Relaxed crystal structures

NbTe2 (P63/mmc), relaxed in r2SCAN:
{"group": "P6_3/mmc", "cell": {"a": 3.729, "c": 14.587}, "sites": [["Nb", "2b", 0, 0, 0.25], ["Te", "4f", "1/3", "2/3", 0.1251]]}

NaMo6Te8 (R-3), relaxed in r2SCAN:
{"group": "R-3", "cell": {"a": 10.266, "c": 12.599}, "sites": [["Na", "3a", 0, 0, 0], ["Mo", "18f", 0.0107, 0.1561, 0.4112], ["Te", "18f", 0.3274, 0.302, 0.4158], ["Te", "6c", 0, 0, 0.235]]}

TaTe2 (P63/mmc), relaxed in r2SCAN:
{"group": "P6_3/mmc", "cell": {"a": 3.711, "c": 14.648}, "sites": [["Ta", "2b", 0, 0, 0.25], ["Te", "4f", "1/3", "2/3", 0.1261]]}

NaPdTe (F-43m), relaxed in r2SCAN:
{"group": "F-43m", "cell": {"a": 6.453}, "sites": [["Na", "4a", 0, 0, 0], ["Pd", "4c", 0.25, 0.25, 0.25], ["Te", "4b", 0.5, 0.5, 0.5]]}

NaPdTe (P4/nmm), relaxed in r2SCAN:
{"group": "P4/nmm", "origin": 2, "cell": {"a": 4.436, "c": 7.068}, "sites": [["Na", "2c", 0.25, 0.25, 0.6793], ["Pd", "2a", 0.75, 0.25, 0], ["Te", "2c", 0.25, 0.25, 0.2276]]}

LiPdTe (P4/nmm), relaxed in r2SCAN:
{"group": "P4/nmm", "origin": 2, "cell": {"a": 4.298, "c": 6.344}, "sites": [["Li", "2c", 0.25, 0.25, 0.717], ["Pd", "2a", 0.75, 0.25, 0], ["Te", "2c", 0.25, 0.25, 0.2662]]}

LiPtTe (P63mc), relaxed in r2SCAN:
{"group": "P6_3mc", "cell": {"a": 4.364, "c": 7.1}, "sites": [["Li", "2a", 0, 0, 0.14], ["Pt", "2b", "1/3", "2/3", 0.0014], ["Te", "2b", "1/3", "2/3", 0.3753]]}

TaTe2 (C2/m), relaxed in r2SCAN:
{"group": "C2/m", "cell": {"a": 19.44, "b": 3.682, "c": 9.685, "beta": 133.77}, "sites": [["Ta", "2a", 0, 0, 0], ["Ta", "4i", 0.6391, 0, 0.9879], ["Te", "4i", 0.6455, 0, 0.2721], ["Te", "4i", 0.2931, 0, 0.2034], ["Te", "4i", 0.9918, 0, 0.2857]]}

PdIn2Te3 (P-3m1), relaxed in r2SCAN:
{"group": "P-3m1", "cell": {"a": 4.233, "c": 10.383}, "sites": [["Pd", "1a", 0, 0, 0], ["Te", "2d", "1/3", "2/3", 0.1362], ["In", "2d", "1/3", "2/3", 0.6816], ["Te", "1b", 0, 0, 0.5]]}

PdIn2Te3 (P-3m1), relaxed in PBEsol:
{"group": "P-3m1", "cell": {"a": 4.178, "c": 10.353}, "sites": [["Pd", "1a", 0, 0, 0], ["Te", "2d", "1/3", "2/3", 0.1314], ["In", "2d", "1/3", "2/3", 0.6813], ["Te", "1b", 0, 0, 0.5]]}

Tl2PdTe3 (P-3m1), relaxed in PBEsol:
{"group": "P-3m1", "cell": {"a": 4.187, "c": 10.998}, "sites": [["Pd", "1a", 0, 0, 0], ["Te", "2d", "1/3", "2/3", 0.1172], ["Tl", "2d", "1/3", "2/3", 0.6772], ["Te", "1b", 0, 0, 0.5]]}

PdIn2Te3 (Immm), relaxed in PBEsol:
{"group": "Immm", "cell": {"a": 4.13, "b": 12.665, "c": 5.92}, "sites": [["Pd", "2a", 0, 0, 0], ["In", "4g", 0, 0.324, 0], ["Te", "2c", 0.5, 0.5, 0], ["Te", "4h", 0, 0.3574, 0.5]]}

PdInGaTe3 (P3m1), relaxed in PBEsol:
{"group": "P3m1", "cell": {"a": 4.122, "c": 10.058}, "sites": [["Pd", "1a", 0, 0, 0], ["Te", "1b", "1/3", "2/3", 0.1384], ["Ga", "1c", "2/3", "1/3", 0.3115], ["Te", "1a", 0, 0, 0.4772], ["In", "1b", "1/3", "2/3", 0.6659], ["Te", "1c", "2/3", "1/3", 0.8626]]}

PdIn2Te3 (R-3m), relaxed in PBEsol:
{"group": "R-3m", "cell": {"a": 4.105, "c": 32.703}, "sites": [["Pd", "3a", 0, 0, 0], ["In", "6c", 0, 0, 0.1076], ["Te", "6c", 0, 0, 0.2904], ["Te", "3b", 0, 0, 0.5]]}

PdIn2Te3 (R-3m), relaxed in r2SCAN:
{"group": "R-3m", "cell": {"a": 4.183, "c": 32.318}, "sites": [["Pd", "3a", 0, 0, 0], ["In", "6c", 0, 0, 0.107], ["Te", "6c", 0, 0, 0.2883], ["Te", "3b", 0, 0, 0.5]]}
